Relaxed point defects in GaSeAs (P3m1)

Each is one defect in a periodic cell, named by the atoms that it adds and removes. Nearby atoms may have rearranged, and its site needn't be the most stable one. Unless it was free, the lattice is the bulk crystal's, which may come from another functional.

One interstitial H atom (As18Ga18HSe18, charge +1), relaxed in r2SCAN+rVV10:
55
Lattice="11.0908 0 0 5.5454 9.6049 0 0 0 12.6163" pbc="T T T"
Ga 3.678 2.131 1.263
Ga 7.386 2.135 1.257
Ga 11.079 2.133 1.264
Ga 5.531 5.331 1.279
Ga 9.233 5.331 1.267
Ga 12.926 5.332 1.274
Ga 7.38 8.536 1.276
Ga 11.076 8.529 1.272
Ga 14.773 8.534 1.279
Se 5.532 3.191 2.447
Se 3.685 0.001 2.456
Se 7.375 0.005 2.451
Se 11.076 0.002 2.459
Se 9.23 3.199 2.452
Se 12.925 3.199 2.456
Se 7.383 6.399 2.457
Se 11.078 6.399 2.46
Se 14.775 6.401 2.466
As 7.525 8.643 5.542
As 11.105 2.193 5.642
As 5.577 5.187 5.568
As 9.271 5.363 5.637
As 12.963 5.376 5.643
As 14.659 8.675 5.554
As 3.71 2.164 5.66
As 7.4 2.168 5.659
As 11.097 8.574 5.66
As 5.546 7.499 6.459
As 1.856 1.106 6.984
As 5.557 1.103 7.009
As 9.268 1.12 6.994
As 3.71 4.299 7.003
As 7.432 4.309 7.003
As 11.12 4.322 6.999
As 9.251 7.503 6.984
As 12.948 7.516 6.995
H 5.565 7.526 7.977
Se 3.69 0 10.263
Se 7.388 0.001 10.269
Se 5.538 3.208 10.267
Se 9.238 3.208 10.256
Se 12.937 3.208 10.259
Se 7.383 6.409 10.274
Se 11.087 6.411 10.262
Se 14.787 6.409 10.276
Se 16.63 9.603 10.271
Ga 3.687 2.132 11.448
Ga 7.387 2.138 11.444
Ga 11.084 2.142 11.444
Ga 9.239 5.338 11.448
Ga 5.537 5.334 11.466
Ga 12.929 5.338 11.453
Ga 7.389 8.543 11.461
Ga 11.079 8.542 11.455
Ga 14.776 8.542 11.465

One interstitial H atom (As18Ga18HSe18, charge -1), loosely relaxed in r2SCAN+rVV10:
55
Lattice="11.0908 0 0 5.5454 9.6049 0 0 0 12.6163" pbc="T T T"
H 9.369 1.171 0.303
Ga 10.779 1.956 1.074
Ga 7.432 2.131 1.246
Ga 3.647 2.167 1.242
Ga 9.249 5.331 1.232
Ga 12.943 5.259 1.248
Ga 7.391 8.544 1.231
Ga 11.106 8.539 1.235
Ga 5.518 5.306 1.255
Ga 14.802 8.54 1.262
Se 3.705 0 2.397
Se 12.866 3.145 2.39
Se 5.511 3.183 2.444
Se 7.391 6.401 2.398
Se 11.099 6.403 2.402
Se 14.762 6.361 2.449
Se 12.937 9.601 2.437
Se 9.227 3.243 2.468
Se 5.567 9.573 2.463
As 3.698 2.127 5.615
As 7.399 2.138 5.647
As 11.087 2.138 5.641
As 5.563 5.347 5.6
As 12.925 5.348 5.615
As 7.408 8.537 5.643
As 14.788 8.544 5.642
As 9.244 5.352 5.653
As 11.09 8.544 5.656
As 3.707 4.283 6.923
As 1.852 1.076 6.97
As 5.547 1.085 6.981
As 9.246 1.073 6.987
As 7.39 4.285 6.973
As 11.096 4.277 6.978
As 5.555 7.47 6.963
As 9.248 7.482 7.001
As 12.947 7.471 6.978
Se 1.962 3.267 10.14
Se 0.039 0.018 10.217
Se 3.732 0.017 10.245
Se 5.592 3.217 10.214
Se 9.281 3.227 10.212
Se 3.733 6.445 10.23
Se 11.125 6.419 10.242
Se 7.437 0.027 10.276
Se 7.414 6.411 10.254
Ga 11.208 2.201 11.347
Ga 3.742 2.175 11.417
Ga 5.546 5.334 11.427
Ga 9.273 5.34 11.419
Ga 12.995 5.354 11.422
Ga 7.413 8.558 11.417
Ga 11.126 8.552 11.428
Ga 7.461 2.165 11.459
Ga 14.842 8.589 11.473

One interstitial H atom (As18Ga18HSe18, atomic moments summing to 0.5 μB), loosely relaxed in r2SCAN+rVV10:
55
Lattice="11.0908 0 0 5.5454 9.6049 0 0 0 12.6163" pbc="T T T"
Ga 3.684 2.146 1.207
Ga 11.082 2.145 1.249
Ga 7.392 2.154 1.199
Ga 9.236 5.349 1.246
Ga 11.076 8.549 1.202
Ga 5.539 5.347 1.255
Ga 12.929 5.352 1.251
Ga 7.385 8.549 1.253
Ga 14.78 8.551 1.254
Se 3.701 0.023 2.4
Se 7.366 0.028 2.386
Se 5.539 3.194 2.392
Se 9.228 3.213 2.428
Se 12.938 3.213 2.426
Se 7.387 6.416 2.447
Se 11.081 6.432 2.426
Se 14.782 6.417 2.445
Se 11.083 0.013 2.451
As 5.544 4.963 5.543
As 14.422 8.719 5.542
As 7.717 8.696 5.605
As 11.119 2.137 5.75
As 7.41 2.146 5.807
As 9.265 5.37 5.775
As 12.958 5.359 5.791
As 3.695 2.128 5.85
As 11.088 8.53 5.897
As 5.511 7.462 6.046
As 1.847 1.039 7.116
As 9.276 1.045 7.065
As 3.741 4.289 7.109
As 7.392 4.314 7.077
As 11.105 4.273 7.102
As 12.987 7.502 7.143
As 5.565 1.092 7.187
As 9.213 7.49 7.159
H 5.457 7.422 7.577
Se 3.691 0.024 10.229
Se 7.409 0.02 10.235
Se 11.094 0.011 10.24
Se 5.547 3.242 10.236
Se 9.253 3.23 10.22
Se 12.936 3.232 10.234
Se 7.386 6.431 10.246
Se 11.096 6.417 10.231
Se 14.8 6.429 10.257
Ga 3.695 2.162 11.402
Ga 7.398 2.164 11.394
Ga 11.088 2.151 11.422
Ga 5.548 5.361 11.447
Ga 9.239 5.359 11.423
Ga 12.943 5.362 11.433
Ga 7.393 8.559 11.438
Ga 11.089 8.559 11.396
Ga 14.792 8.559 11.442
